Relaxed structures: CaPt3P

One point defect at a time was put into CaPt3P: Ca vacancy; Pt vacancy (9-fold site); Pt vacancy (12-fold site). The perfect cell has 30 atoms. Its lattice was held, and the atoms relaxed.

CaPt3P (C2/m), relaxed in r2SCAN:
{"group": "C2/m", "cell": {"a": 8.037, "b": 8.037, "c": 5.446, "beta": 90.0}, "sites": [["Ca", "4g", 0, 0.2501, 0], ["P", "4i", 0.2499, 0, 0.7323], ["Pt", "2c", 0, 0, 0.5], ["Pt", "2d", 0, 0.5, 0.5], ["Pt", "4f", 0.25, 0.25, 0.5], ["Pt", "4i", 0.2498, 0, 0.1366]]}

CaPt3P (C2/m), relaxed in PBEsol:
{"group": "C2/m", "cell": {"a": 7.981, "b": 7.981, "c": 5.419, "beta": 90.0}, "sites": [["Ca", "4g", 0, 0.25, 0], ["P", "4i", 0.2499, 0, 0.7355], ["Pt", "2c", 0, 0, 0.5], ["Pt", "2d", 0, 0.5, 0.5], ["Pt", "4f", 0.25, 0.25, 0.5], ["Pt", "4i", 0.2498, 0, 0.1412]]}

A neutral Ca vacancy in CaPt3P (C2/m), 30-atom cell, relaxed in r2SCAN:
{"group": "C2", "cell": {"a": 13.537, "b": 8.037, "c": 9.708, "beta": 92.29}, "sites": [["Ca", "2a", 0, 0.5001, 0], ["Ca", "4c", 0.1626, 0.4993, 0.6753], ["Ca", "4c", 0.1656, 0.0008, 0.6673], ["P", "4c", 0.0089, 0.7544, 0.2532], ["P", "4c", 0.1606, 0.2515, 0.4116], ["P", "4c", 0.17, 0.2432, 0.9267], ["Pt", "2b", 0, 0.2494, 0.5], ["Pt", "2b", 0, 0.7477, 0.5], ["Pt", "4c", 0.034, 0.2389, 0.7975], ["Pt", "4c", 0.082, 0.5005, 0.3319], ["Pt", "4c", 0.0853, 0.9997, 0.3358], ["Pt", "4c", 0.1225, 0.7634, 0.8852], ["Pt", "4c", 0.1698, 0.7496, 0.1674], ["Pt", "4c", 0.1705, 0.2521, 0.1697], ["Pt", "4c", 0.2048, 0.7485, 0.4554], ["Pt", "4c", 0.2462, 0.4995, 0.9971]]}

A neutral Ca vacancy in CaPt3P (C2/m), 30-atom cell, relaxed in PBEsol:
{"group": "C2", "cell": {"a": 13.459, "b": 7.981, "c": 9.647, "beta": 92.19}, "sites": [["Ca", "2a", 0, 0.5, 0], ["Ca", "4c", 0.1625, 0.4992, 0.6752], ["Ca", "4c", 0.1654, 0.0007, 0.667], ["P", "4c", 0.0078, 0.7547, 0.2519], ["P", "4c", 0.1616, 0.2517, 0.4127], ["P", "4c", 0.1686, 0.2427, 0.9256], ["Pt", "2b", 0, 0.2496, 0.5], ["Pt", "2b", 0, 0.7481, 0.5], ["Pt", "4c", 0.0321, 0.2388, 0.7955], ["Pt", "4c", 0.0818, 0.5004, 0.3316], ["Pt", "4c", 0.0859, 0.9997, 0.3357], ["Pt", "4c", 0.1241, 0.7643, 0.8874], ["Pt", "4c", 0.1702, 0.7498, 0.1679], ["Pt", "4c", 0.1713, 0.2516, 0.1699], ["Pt", "4c", 0.2032, 0.7478, 0.4541], ["Pt", "4c", 0.2456, 0.4998, 0.9963]]}

A neutral Pt vacancy (9-fold site) in CaPt3P (C2/m), 30-atom cell, relaxed in r2SCAN:
29
Lattice="5.6828 0 5.4464 0 5.6828 5.4464 -5.6828 -5.6828 5.4464" pbc="T T T"
Pt -1.384 -1.375 2.704
Pt 1.4 1.384 2.697
P 2.846 0.005 3.92
Pt 0.02 2.861 4.708
Ca -2.842 -2.935 5.512
Ca -0.004 -0.008 5.472
Pt 2.875 0.034 6.127
Pt -2.875 -0.033 6.183
P 0.004 -2.838 6.905
P -0.025 2.816 6.908
Pt -1.438 -4.279 8.13
Pt 1.44 -1.401 8.13
Pt -1.429 1.412 8.147
Pt 4.226 4.242 8.143
Pt -4.268 -1.427 8.163
Pt -1.428 -1.435 8.159
Pt 4.273 1.431 8.171
Pt 1.467 1.457 8.151
Pt 1.42 4.262 8.163
P 2.839 -0.003 9.427
P -2.843 -0.002 9.508
Pt 0.009 -2.832 10.136
Pt -0.029 2.812 10.144
Ca -2.833 -2.745 10.948
Ca -5.586 0.008 10.948
Ca 2.833 2.837 10.918
Ca -0.094 -0.001 10.959
P 0.022 -2.82 12.341
Pt 1.406 1.413 13.605

A neutral Pt vacancy (9-fold site) in CaPt3P (C2/m), 30-atom cell, relaxed in PBEsol:
29
Lattice="5.6433 0 5.4188 0 5.6433 5.4188 -5.6433 -5.6433 5.4188" pbc="T T T"
Pt -1.385 -1.376 2.692
Pt 1.4 1.384 2.688
P 2.826 0.004 3.925
Pt 0.02 2.842 4.659
Ca -0.003 -0.006 5.438
Ca -2.824 -2.911 5.476
Pt 2.854 0.033 6.13
Pt -2.852 -0.031 6.177
P 0.002 -2.82 6.853
P -0.02 2.801 6.855
Pt -1.426 -4.248 8.093
Pt -4.236 -1.414 8.121
Pt -1.419 -1.424 8.119
Pt 1.426 -1.395 8.094
Pt -1.421 1.401 8.105
Pt 1.445 1.437 8.111
Pt 4.243 1.421 8.133
Pt 1.412 4.233 8.126
Pt 4.205 4.222 8.107
P 2.82 -0.002 9.397
P -2.823 -0.001 9.473
Pt 0.005 -2.817 10.062
Pt -0.027 2.795 10.068
Ca -2.814 -2.729 10.894
Ca -5.55 0.007 10.894
Ca -0.09 -0.002 10.895
Ca 2.815 2.819 10.857
P 0.019 -2.803 12.264
Pt 1.398 1.402 13.538

A neutral Pt vacancy (12-fold site) in CaPt3P (C2/m), 30-atom cell, relaxed in r2SCAN:
{"group": "C2/m", "cell": {"a": 13.537, "b": 8.037, "c": 9.708, "beta": 92.29}, "sites": [["Ca", "4g", 0, 0.2527, 0], ["Ca", "8j", 0.1618, 0.2518, 0.6623], ["P", "4i", 0.0079, 0.5, 0.2576], ["P", "4i", 0.1558, 0, 0.4085], ["P", "4i", 0.1711, 0, 0.9182], ["Pt", "2d", 0, 0.5, 0.5], ["Pt", "4e", 0.25, 0.25, 0], ["Pt", "4i", 0.0339, 0, 0.7879], ["Pt", "4i", 0.1281, 0.5, 0.8769], ["Pt", "4i", 0.1669, 0, 0.1622], ["Pt", "4i", 0.1687, 0.5, 0.1639], ["Pt", "4i", 0.2089, 0.5, 0.4537], ["Pt", "8j", 0.0901, 0.2484, 0.3289]]}

A neutral Pt vacancy (12-fold site) in CaPt3P (C2/m), 30-atom cell, relaxed in PBEsol:
{"group": "C2/m", "cell": {"a": 13.459, "b": 7.981, "c": 9.647, "beta": 92.19}, "sites": [["Ca", "4g", 0, 0.2517, 0], ["Ca", "8j", 0.1632, 0.2525, 0.6637], ["P", "4i", 0.0066, 0.5, 0.2565], ["P", "4i", 0.1553, 0, 0.4108], ["P", "4i", 0.1701, 0, 0.9172], ["Pt", "2d", 0, 0.5, 0.5], ["Pt", "4e", 0.25, 0.25, 0], ["Pt", "4i", 0.0328, 0, 0.7851], ["Pt", "4i", 0.1295, 0.5, 0.8791], ["Pt", "4i", 0.1668, 0, 0.1626], ["Pt", "4i", 0.1686, 0.5, 0.1644], ["Pt", "4i", 0.2075, 0.5, 0.4528], ["Pt", "8j", 0.0896, 0.2489, 0.3294]]}
